Relaxed surfaces of Sr2BiAu (Fm-3m)

Miller indices refer to the conventional cell with roughly a = 8.0 Å. A slab's termination, or an adsorbate's site, needn't be the most stable one. Unless it was free, the lattice is the bulk crystal's, which may come from another functional.

A (111) slab (6 Au, 6 Bi and 12 Sr atoms), relaxed in r2SCAN+rVV10:
24
Lattice="5.5933 0 0 0 9.6879 0 0 0 29.1008" pbc="T T F"
Au 0 3.218 8.082
Sr 2.797 1.795 8.739
Sr 0 6.28 8.865
Bi 0 9.601 9.747
Bi 2.797 4.922 9.996
Sr 0 3.176 11.16
Sr 2.797 8.127 11.166
Au 2.797 1.614 12.205
Au 0 6.474 12.226
Sr 2.797 4.874 13.409
Sr 0 9.657 13.369
Bi 0 3.229 14.55
Bi 2.797 8.073 14.55
Sr 2.797 1.584 15.692
Sr 0 6.49 15.732
Au 2.797 4.845 16.896
Au 0 9.673 16.875
Sr 0 3.282 17.941
Sr 2.797 8.02 17.935
Bi 2.797 1.536 19.104
Bi 0 6.545 19.354
Sr 0 0.179 20.236
Sr 2.797 4.663 20.361
Au 0 3.241 21.019

A (111) slab (3 Au, 3 Bi and 6 Sr atoms), relaxed in r2SCAN+rVV10 with the first 4 atoms held:
12
Lattice="5.5933 0 0 -2.7967 4.844 0 0 0 27.9591" pbc="T T F"
Au 2.797 1.615 12.267
Sr 0 0 13.409
Bi 0 3.229 14.55
Sr 2.797 1.615 15.692
Au 0 3.229 8.069
Sr 2.797 1.615 8.556
Bi 0 0 9.987
Sr 0 3.229 11.097
Au 0 0 16.876
Sr 0 3.229 17.877
Bi 2.797 1.615 19.397
Sr 0 0 20.103

A (110) slab (6 Au, 6 Bi and 12 Sr atoms), relaxed in r2SCAN+rVV10:
24
Lattice="5.5933 0 0 0 7.9102 0 0 0 29.3833" pbc="T T F"
Bi 0 0 7.581
Sr 2.797 1.946 7.738
Sr 2.797 5.964 7.738
Au 0 3.955 7.996
Au 2.797 0 10.415
Sr 0 1.945 10.48
Bi 2.797 3.955 10.487
Sr 0 5.965 10.48
Bi 0 0 13.307
Sr 2.797 1.978 13.287
Au 0 3.955 13.297
Sr 2.797 5.932 13.287
Au 2.797 0 16.087
Sr 0 1.977 16.096
Bi 2.797 3.955 16.077
Sr 0 5.933 16.096
Bi 0 0 18.896
Sr 2.797 2.01 18.904
Sr 2.797 5.9 18.904
Au 0 3.955 18.968
Au 2.797 0 21.387
Sr 0 2.009 21.645
Sr 0 5.901 21.645
Bi 2.797 3.955 21.802

A (331) slab (14 Au, 14 Bi and 28 Sr atoms), relaxed in r2SCAN+rVV10:
56
Lattice="11.1867 0 0 2.7967 12.1904 0 0 0 28.103" pbc="T T F"
Au 5.595 3.729 8.067
Sr 2.941 2.039 8.191
Sr 8.239 2.028 8.198
Bi 11.184 0.241 8.422
Bi 8.383 12.139 8.498
Sr 5.506 10.402 9.053
Sr 11.257 10.397 9.084
Au 2.77 8.429 9.796
Au 8.436 8.441 9.79
Sr 5.621 6.309 9.861
Sr 11.16 6.458 10.015
Bi 2.72 4.538 10.395
Bi 8.464 4.495 10.43
Sr 5.579 2.565 10.935
Sr 11.199 2.542 10.953
Au 8.376 0.665 11.246
Au 2.809 0.654 11.253
Sr 8.39 10.933 11.742
Sr 2.799 10.974 11.731
Bi 5.568 8.953 12.126
Bi 11.218 8.999 12.222
Sr 2.807 7.028 12.723
Sr 8.381 7.066 12.7
Au 5.591 5.145 13.124
Au 11.197 5.159 13.154
Sr 2.79 3.241 13.639
Sr 8.398 3.211 13.627
Bi 5.583 1.29 14.038
Bi 11.197 1.276 14.065
Sr 5.6 11.516 14.464
Sr 11.178 11.546 14.476
Au 8.38 9.597 14.949
Au 2.799 9.612 14.979
Sr 5.583 7.729 15.38
Sr 11.196 7.691 15.403
Bi 8.358 5.758 15.881
Bi 2.822 5.804 15.977
Sr 5.591 3.783 16.372
Sr 11.187 3.824 16.361
Au 2.784 1.912 16.85
Au 8.404 1.901 16.857
Sr 5.581 0.024 17.15
Sr 0.015 0.001 17.168
Bi 5.67 10.219 17.708
Bi 11.112 10.262 17.673
Sr 8.417 8.299 18.088
Sr 2.769 8.447 18.242
Au 5.62 6.327 18.307
Au 11.141 6.316 18.313
Sr 2.884 4.355 19.05
Sr 8.32 4.359 19.019
Bi 11.194 2.618 19.605
Bi 5.596 2.325 19.681
Sr 2.652 0.528 19.912
Sr 8.541 0.538 19.906
Au 2.795 11.028 20.036

A (321) slab (10 Au, 10 Bi and 20 Sr atoms), relaxed in r2SCAN+rVV10:
40
Lattice="9.6879 0 0 3.2293 12.083 0 0 0 24.9134" pbc="T T F"
Bi 9.417 0.135 7.666
Sr 7.968 3.195 7.667
Sr 4.75 9.445 7.853
Au 6.236 6.349 7.963
Bi 4.858 2.741 8.662
Sr 3.226 5.688 8.797
Sr 9.582 11.723 8.796
Au 11.365 8.735 9.107
Sr 1.741 1.938 9.606
Bi 9.777 5.061 9.717
Sr 8.161 8.037 9.818
Au 6.63 10.908 9.924
Au 8.117 1.747 10.698
Bi 4.795 7.834 10.835
Sr 6.492 4.771 10.929
Sr 3.099 10.853 10.944
Sr 4.943 1.4 11.879
Au 3.269 4.352 11.933
Sr 11.27 7.365 12.03
Bi 9.547 10.355 12.007
Bi 1.756 0.865 12.906
Sr 9.721 3.855 12.884
Au 8.033 6.868 12.98
Sr 6.359 9.82 13.034
Sr 8.204 0.367 13.969
Sr 4.81 6.449 13.984
Bi 6.508 3.385 14.078
Au 3.186 9.473 14.215
Au 4.673 0.312 14.99
Sr 3.141 3.183 15.095
Bi 11.213 6.159 15.197
Sr 9.562 9.282 15.307
Au 9.626 2.485 15.807
Sr 8.077 5.532 16.117
Sr 4.95 11.58 16.117
Bi 6.444 8.479 16.251
Au 5.066 4.871 16.95
Sr 6.553 1.775 17.06
Sr 3.335 8.025 17.246
Bi 11.573 11.085 17.248
